Relaxed point defects in Ti33Si13Ge2 (F222)

Each is one defect in a periodic cell, named by the atoms that it adds and removes. Nearby atoms may have rearranged, and its site needn't be the most stable one. Unless it was free, the lattice is the bulk crystal's, which may come from another functional.

One Ti vacancy (Ge2Si13Ti32), relaxed in r2SCAN:
47
Lattice="0 0 9.9803 0 -8.6836 -4.9902 8.6916 0 4.9902" pbc="T T T"
Ti 2.127 -7.833 -1.277
Ti 2.136 -5.159 -1.255
Si 4.309 -8.666 -0.028
Ti 6.486 -7.858 1.245
Ti 0.796 -6.507 1.195
Ti 3.472 -6.5 1.224
Ti 6.462 -5.188 1.198
Ti 2.136 -3.46 1.198
Ti 2.112 -0.79 1.244
Si 4.298 -8.669 2.468
Si 8.645 -8.667 2.474
Si 4.299 -4.324 2.467
Ti 2.111 -7.858 3.691
Ti 5.126 -6.5 3.711
Ti 7.802 -6.507 3.739
Ti 2.135 -5.188 3.736
Ti 6.462 -3.461 3.736
Ti 0.796 -2.142 3.74
Ti 3.472 -2.149 3.71
Ti 6.486 -0.791 3.69
Si 4.289 -8.666 4.962
Si 8.645 -8.666 4.962
Si 4.299 -4.324 4.962
Si 8.645 -4.311 4.962
Ti 6.471 -7.833 6.212
Ti 0.765 -6.535 6.201
Ti 3.444 -6.499 6.213
Ti 6.462 -5.159 6.189
Ti 2.135 -3.489 6.19
Ti 5.154 -2.149 6.213
Ti 7.833 -2.113 6.201
Ti 2.126 -0.815 6.212
Si 4.299 -8.664 7.458
Si 8.645 -8.666 7.451
Si 4.299 -4.324 7.458
Ge 8.644 -4.324 7.457
Ti 5.154 -6.499 8.702
Ti 7.833 -6.535 8.713
Ti 6.462 -3.489 8.725
Ti 0.764 -2.113 8.715
Ti 3.443 -2.149 8.702
Ti 6.471 -0.816 8.703
Si 4.299 -4.324 9.953
Si 8.644 -4.338 9.952
Ti 5.126 -2.149 11.204
Ti 7.802 -2.142 11.175
Ge 8.645 -4.324 12.447
